Relaxed structures from a DFT study of interstitial F in amorphous In-Ga oxide (In:Ga = 1:1)

They can include metastable forms and reference structures, such as a clean host or a free molecule. Learned potentials proposed many of the starting structures, and made any amorphous part.

A periodic cell (FGa36In36O108, charge -1), relaxed in r2SCAN:
181
Lattice="13.1634 0 0 0 13.1634 0 0 0 13.1634" pbc="T T T"
In 8.697 6.73 0.159
O 11.735 10.639 0.264
O 11.785 3.116 0.385
In 0.69 10.124 0.425
Ga 8.575 12.153 0.489
Ga 2.114 0.406 0.64
O 7.521 5.087 0.695
O 2.581 9.2 0.689
O 6.726 12.555 0.759
O 10.333 5.494 0.886
O 10.332 8.115 0.902
O 10.187 0.053 1.041
O 3.873 0.744 1.202
O 6.119 2.676 1.181
O 1.498 11.976 1.161
O 1.145 1.86 1.257
O 9.327 2.788 1.373
Ga 5.482 5.439 1.512
Ga 4.392 2.441 1.741
In 2.722 7.341 1.689
Ga 5.931 8.567 1.695
In 4.862 12.002 1.716
O 3.938 4.269 1.755
Ga 10.838 3.778 1.928
O 4.791 7.15 1.939
O 7.597 7.705 1.924
O 9.148 11.068 1.877
Ga 11.107 6.732 2.166
In 11.29 11.497 2.229
Ga 9.742 1.07 2.52
In 9.078 9.177 2.51
O 0.123 10.157 2.508
O 5.786 10.222 2.478
O 1.777 5.704 2.578
In 7.62 3.361 2.661
O 7.973 1.238 2.867
O 11.806 5.068 2.889
O 12.775 12.743 2.937
In 0.158 1.584 3.098
O 11.188 2.224 3.095
O 6.516 5.2 3.06
Ga 1.223 11.77 3.09
Ga 2.69 4.145 3.2
O 12.605 7.426 3.221
O 3.222 11.486 3.178
O 9.753 7.331 3.419
O 3.839 2.356 3.499
Ga 7.984 6.309 3.488
O 2.337 8.434 3.481
Ga 0.25 5.655 3.569
O 0.982 3.484 3.738
O 9.099 4.746 3.729
Ga 0.543 8.91 3.811
O 5.537 12.695 3.783
O 10.679 10.06 3.882
O 10.209 12.947 3.915
O 7.782 9.591 4.174
Ga 6.322 10.855 4.221
O 1.722 0.304 4.253
Ga 3.146 9.945 4.279
In 3.752 0.353 4.514
O 6.582 2.811 4.556
In 7.171 0.721 4.68
O 3.58 4.647 4.739
O 1.368 10.583 4.734
Ga 4.864 3.328 5.044
In 10.947 8.268 5.028
O 4.856 9.984 5.082
In 10.826 1.424 5.165
O 7.515 7.055 5.169
In 9.553 11.38 5.181
O 12.824 1.527 5.254
O 7.544 11.887 5.266
Ga 9.922 4.935 5.432
O 0.781 5.583 5.388
O 12.959 8.565 5.636
O 8.924 1.797 5.687
In 0.321 3.476 5.822
Ga 7.968 8.754 5.785
O 11.166 3.595 5.935
O 11.015 6.391 5.924
O 4.429 1.76 5.954
Ga 1.079 0.417 6.056
F 2.862 8.912 6.051
In 2.977 5.828 6.31
O 4.815 6.9 6.285
O 9.615 9.409 6.375
O 5.689 4.389 6.527
O 8.41 4.959 6.515
Ga 6.665 6.028 6.489
Ga 4.797 8.707 6.48
O 13.074 12.299 6.603
In 7.442 3.146 6.738
In 0.486 10.295 6.655
O 6.977 1.01 6.821
O 2.853 12.799 6.808
O 1.483 2.072 6.925
O 10.125 12.781 6.858
In 12.901 6.572 6.986
O 6.66 9.042 6.991
Ga 8.871 0.866 7.477
In 3.383 1.637 7.707
O 1.748 6.859 7.669
O 3.154 4.284 7.827
O 13.081 4.388 7.798
O 5.546 11.611 8.019
In 11.174 3.443 8.089
Ga 6.271 0.08 8.215
O 9.234 2.593 8.193
O 4.36 9.347 8.183
O 11.996 10.301 8.167
In 3.373 11.24 8.172
In 11.799 12.535 8.23
O 6.575 6.303 8.346
O 1.544 10.217 8.429
Ga 6.542 10.116 8.508
O 11.762 1.518 8.67
In 5.029 4.897 8.665
O 12.243 7.493 8.731
In 10.097 9.757 8.814
O 5.052 1.2 8.948
O 6.77 3.427 8.879
O 9.417 7.788 9.027
O 7.908 0.351 9.052
In 1.389 3.628 9.113
O 8.219 10.568 9.091
O 10.415 4.967 9.309
Ga 2.133 6.677 9.432
O 2.474 1.922 9.573
Ga 10.822 6.743 9.607
O 3.999 6.681 9.721
In 0.098 9.318 9.74
O 0.231 12.897 9.711
Ga 4.472 8.442 9.803
O 10.489 11.885 9.831
In 8.643 3.721 9.91
In 7.662 7.157 9.915
O 6.3 8.831 9.951
Ga 5.779 2.419 10.145
O 3.293 12.177 10.06
Ga 12.562 1.294 10.334
O 4.564 3.792 10.426
O 1.858 5.16 10.415
In 8.48 12.231 10.521
O 1.185 7.756 10.579
O 0.086 2.907 10.787
Ga 1.584 12.244 10.754
O 11.37 9.444 10.865
O 3.613 9.51 10.926
O 6.32 11.598 10.872
O 7.849 5.367 10.988
Ga 3.147 1.802 11.259
Ga 4.691 12.286 11.302
O 10.014 3.254 11.405
O 0.617 10.821 11.44
O 7.007 2.807 11.545
O 10.872 6.794 11.495
O 4.896 1.035 11.567
In 11.624 11.561 11.583
O 11.699 0.518 11.768
In 3.464 5.002 11.83
O 8.102 7.998 11.844
In 7.057 9.795 11.8
O 1.989 0.474 11.955
In 11.194 4.79 12.143
O 8.513 0.488 12.214
Ga 0.865 6.822 12.182
O 8.773 10.954 12.204
Ga 6.802 4.519 12.268
O 2.728 3.121 12.467
Ga 11.318 8.473 12.478
O 0.011 5.235 12.569
Ga 3.865 9.688 12.681
In 10.252 1.688 12.761
O 5.257 5.367 12.77
In 0.642 3.219 12.853
O 2.519 6.517 12.914
O 4.112 11.534 12.896
In 6.661 1.228 12.966
O 13.058 8.148 13.057
O 5.595 9.076 13.105

A periodic cell (FGa36In36O108, charge -1), relaxed in HSE06:
181
Lattice="13.1634 0 0 0 13.1634 0 0 0 13.1634" pbc="T T T"
In 8.669 6.774 0.183
O 11.781 10.733 0.292
O 11.76 3.129 0.373
In 0.682 10.123 0.436
Ga 8.556 12.168 0.499
Ga 2.099 0.411 0.648
O 7.478 5.145 0.644
O 2.565 9.176 0.643
O 6.721 12.603 0.786
O 10.304 5.52 0.882
O 10.338 8.125 0.874
O 10.159 0.084 1.042
O 3.853 0.758 1.23
O 1.101 1.852 1.235
O 6.138 2.661 1.222
O 1.516 11.969 1.163
O 9.317 2.811 1.401
Ga 5.505 5.436 1.492
In 2.738 7.339 1.676
Ga 5.932 8.58 1.684
In 4.855 12.019 1.713
Ga 4.414 2.439 1.78
O 3.96 4.26 1.791
Ga 10.836 3.788 1.927
O 4.806 7.148 1.913
O 7.606 7.739 1.912
O 9.167 11.079 1.864
Ga 11.106 6.75 2.154
In 11.294 11.528 2.234
Ga 9.749 1.084 2.527
In 9.078 9.204 2.519
O 0.134 10.167 2.519
O 5.756 10.235 2.46
O 1.799 5.722 2.609
In 7.62 3.352 2.712
O 11.827 5.084 2.84
O 7.999 1.263 2.926
O 12.796 12.753 2.932
O 6.558 5.203 3.035
In 0.171 1.585 3.105
O 11.204 2.236 3.087
Ga 1.231 11.763 3.088
Ga 2.705 4.165 3.222
O 12.609 7.434 3.207
O 3.222 11.496 3.182
O 9.757 7.353 3.401
O 2.336 8.459 3.438
O 3.858 2.349 3.529
Ga 8.005 6.314 3.499
Ga 0.249 5.676 3.562
O 1.008 3.466 3.74
O 9.114 4.757 3.751
Ga 0.548 8.915 3.809
O 5.533 12.701 3.795
O 10.668 10.08 3.871
O 10.238 12.97 3.927
O 7.722 9.551 4.134
Ga 6.312 10.852 4.201
O 1.728 0.296 4.278
Ga 3.149 9.944 4.269
In 3.751 0.365 4.497
O 6.573 2.798 4.596
In 7.17 0.707 4.7
O 1.383 10.574 4.75
O 3.572 4.628 4.781
In 10.937 8.286 5.025
In 10.829 1.479 5.141
Ga 4.85 3.303 5.094
O 4.851 9.988 5.074
O 7.544 7.04 5.183
In 9.585 11.404 5.197
O 7.572 11.869 5.211
O 12.822 1.537 5.261
O 0.756 5.57 5.377
Ga 9.92 4.947 5.457
O 12.94 8.587 5.619
O 8.938 1.773 5.716
In 0.36 3.467 5.821
Ga 7.959 8.762 5.757
O 11.165 3.606 5.939
O 11.012 6.409 5.916
O 4.407 1.725 5.981
F 2.886 8.83 5.999
Ga 1.067 0.407 6.063
In 2.997 5.856 6.321
O 4.842 6.896 6.27
O 9.602 9.415 6.317
O 5.695 4.374 6.548
O 8.402 4.935 6.521
Ga 6.673 6.013 6.492
Ga 4.809 8.704 6.464
O 13.066 12.292 6.623
In 0.471 10.297 6.655
O 6.988 0.986 6.831
In 7.443 3.126 6.754
O 1.507 2.053 6.919
O 10.116 12.739 6.892
O 2.831 12.756 6.861
In 12.896 6.558 6.972
O 6.665 9.057 6.978
Ga 8.886 0.85 7.486
In 3.372 1.526 7.731
O 1.728 6.857 7.651
O 3.148 4.356 7.842
O 13.093 4.352 7.789
O 5.557 11.597 8.047
In 11.186 3.416 8.077
Ga 6.287 0.065 8.234
O 9.243 2.575 8.203
O 4.34 9.335 8.157
O 11.987 10.292 8.194
In 3.37 11.207 8.198
In 11.789 12.518 8.246
O 6.576 6.301 8.343
O 1.534 10.191 8.413
Ga 6.576 10.116 8.499
O 11.752 1.497 8.67
In 5.032 4.905 8.662
O 12.248 7.468 8.717
O 6.78 3.413 8.878
In 10.122 9.763 8.931
O 5.068 1.186 8.961
O 9.43 7.796 9.041
O 7.927 0.318 9.052
In 1.418 3.634 9.101
O 8.236 10.553 9.129
O 10.405 4.948 9.257
Ga 2.132 6.673 9.411
O 2.499 1.939 9.572
Ga 10.824 6.711 9.567
O 3.991 6.7 9.693
In 0.107 9.31 9.74
O 0.215 12.889 9.732
Ga 4.476 8.448 9.781
In 8.649 3.727 9.89
In 7.667 7.162 9.896
O 6.304 8.83 9.926
O 10.497 11.874 9.877
Ga 5.769 2.432 10.14
O 3.285 12.172 10.065
Ga 12.552 1.294 10.331
O 4.572 3.816 10.414
O 1.858 5.165 10.404
In 8.48 12.234 10.545
O 1.181 7.745 10.565
O 0.109 2.889 10.77
Ga 1.58 12.24 10.76
O 7.819 5.363 10.928
O 11.378 9.444 10.881
O 3.642 9.518 10.915
O 6.316 11.604 10.885
Ga 3.135 1.792 11.269
Ga 4.689 12.29 11.305
O 9.989 3.28 11.416
O 0.618 10.814 11.434
O 10.876 6.768 11.455
O 4.881 1.036 11.577
O 6.976 2.818 11.552
In 11.66 11.585 11.603
O 11.676 0.541 11.764
In 3.439 4.988 11.824
O 8.09 7.993 11.827
In 7.044 9.789 11.78
O 1.991 0.462 11.961
O 8.499 0.503 12.217
Ga 6.781 4.55 12.222
In 11.167 4.799 12.171
Ga 0.86 6.813 12.17
O 8.725 10.962 12.221
O 2.697 3.123 12.45
Ga 11.313 8.401 12.435
O 13.156 5.227 12.54
Ga 3.866 9.696 12.672
In 10.231 1.703 12.758
In 0.616 3.215 12.833
O 5.219 5.336 12.759
O 2.494 6.486 12.925
O 4.124 11.535 12.901
In 6.653 1.251 12.965
O 13.048 8.148 13.031
O 5.595 9.084 13.095
